Relaxed point defects in Mg4CdSe5 (P3m1)

Each is one defect in a periodic cell, named by the atoms that it adds and removes. Nearby atoms may have rearranged, and its site needn't be the most stable one. Unless it was free, the lattice is the bulk crystal's, which may come from another functional.

One Mg vacancy (Cd14Mg55Se70, net moment 1 μB), relaxed in r2SCAN+rVV10:
139
Lattice="-10.5789 -3.6646 0 8.4631 -7.3293 0 0 0 34.205" pbc="T T T"
Se 2.119 -8.551 0.748
Se -4.232 -4.886 0.745
Se -0.002 -4.889 0.748
Se 4.23 -4.883 0.748
Se -2.116 -8.546 0.771
Se -8.458 -4.888 0.771
Se -2.12 -1.225 0.771
Mg 2.117 -8.551 3.326
Mg -2.116 -8.548 3.343
Mg -8.46 -4.887 3.343
Mg -4.232 -4.886 3.323
Mg 0 -4.887 3.326
Mg 4.231 -4.885 3.326
Mg -2.118 -1.224 3.343
Se -4.236 -7.327 4.143
Se 0.004 -7.328 4.143
Se 4.229 -7.327 4.143
Se -6.343 -3.662 4.143
Se -2.116 -3.669 4.143
Se 2.115 -3.668 4.143
Se 0 0 4.148
Mg -4.233 -7.328 6.718
Mg 0.001 -7.329 6.718
Mg 4.23 -7.329 6.718
Mg -6.346 -3.664 6.718
Mg -2.116 -3.667 6.718
Mg 2.116 -3.666 6.718
Mg 0 0 6.723
Se 2.116 -8.551 7.53
Se -2.116 -8.549 7.529
Se -8.462 -4.887 7.529
Se -4.232 -4.886 7.531
Se 0 -4.886 7.53
Se 4.232 -4.886 7.53
Se -2.117 -1.223 7.529
Mg 2.116 -8.551 10.105
Mg -2.116 -8.55 10.105
Mg -8.462 -4.886 10.105
Mg -4.232 -4.886 10.106
Mg 0 -4.886 10.105
Mg 4.231 -4.886 10.105
Mg -2.117 -1.222 10.105
Se -4.232 -7.329 10.917
Se 0 -7.329 10.916
Se 4.231 -7.329 10.916
Se -6.347 -3.664 10.917
Se -2.116 -3.665 10.917
Se 2.116 -3.665 10.916
Se 0 0 10.913
Mg -4.233 -7.328 13.492
Mg 0.002 -7.328 13.491
Mg 4.23 -7.328 13.491
Mg -6.345 -3.664 13.492
Mg -2.116 -3.667 13.492
Mg 2.116 -3.667 13.491
Mg 0 0 13.489
Se 2.116 -8.551 14.305
Se -2.116 -8.55 14.296
Se -8.462 -4.887 14.296
Se -4.232 -4.886 14.306
Se 0 -4.886 14.305
Se 4.231 -4.886 14.305
Se -2.117 -1.222 14.296
Mg 2.115 -8.551 16.881
Mg -2.114 -8.548 16.87
Mg -8.461 -4.889 16.87
Mg -4.232 -4.886 16.883
Mg 0 -4.886 16.881
Mg 4.232 -4.887 16.881
Mg -2.119 -1.222 16.87
Se -4.228 -7.331 17.69
Se -0.001 -7.33 17.692
Se 4.233 -7.33 17.692
Se -6.351 -3.666 17.69
Se -2.116 -3.661 17.69
Se 2.116 -3.663 17.692
Se 0 0 17.667
Mg 0 0 20.237
Mg -4.224 -7.337 20.267
Mg -0.003 -7.337 20.27
Mg 4.24 -7.328 20.27
Mg -6.358 -3.667 20.267
Mg -2.113 -3.654 20.267
Mg 2.111 -3.658 20.27
Se -4.232 -4.886 21.042
Se -2.114 -8.566 21.072
Se 2.121 -8.552 21.056
Se -8.477 -4.88 21.072
Se -0.004 -4.89 21.056
Se 4.23 -4.881 21.056
Se -2.104 -1.213 21.072
Cd -2.108 -8.711 23.725
Cd 2.134 -8.562 23.706
Cd -4.232 -4.886 23.685
Cd -0.019 -4.896 23.706
Cd 4.232 -4.865 23.706
Cd -8.605 -4.813 23.725
Cd -1.981 -1.135 23.725
Se -0.011 -7.354 24.632
Se -4.196 -7.338 24.631
Se 4.258 -7.327 24.632
Se -6.373 -3.691 24.631
Se -2.126 -3.629 24.631
Se 2.101 -3.643 24.632
Se 0 0 24.968
Mg -4.187 -7.37 27.221
Mg -0.024 -7.392 27.22
Mg 4.298 -7.318 27.22
Mg -6.405 -3.683 27.221
Mg -2.103 -3.606 27.221
Mg 2.073 -3.613 27.22
Se -2.112 -8.671 27.947
Se -8.569 -4.829 27.947
Se -2.013 -1.158 27.947
Se 2.156 -8.55 27.979
Se -4.232 -4.886 27.969
Se -0.019 -4.921 27.979
Se 4.211 -4.852 27.979
Cd -2.111 -8.595 30.531
Cd -8.503 -4.868 30.531
Cd -2.08 -1.196 30.531
Cd 2.132 -8.555 30.614
Cd -4.232 -4.886 30.604
Cd -0.012 -4.898 30.614
Cd 4.227 -4.87 30.614
Se -0.01 -7.35 31.572
Se -4.206 -7.338 31.569
Se 4.254 -7.327 31.572
Se -6.368 -3.682 31.569
Se -2.121 -3.638 31.569
Se 2.103 -3.646 31.572
Se 0 0 31.629
Mg -4.227 -7.333 34.15
Mg -0.003 -7.336 34.153
Mg 4.239 -7.328 34.153
Mg -6.352 -3.667 34.15
Mg -2.115 -3.659 34.15
Mg 2.111 -3.659 34.153
Mg 0 0 34.198
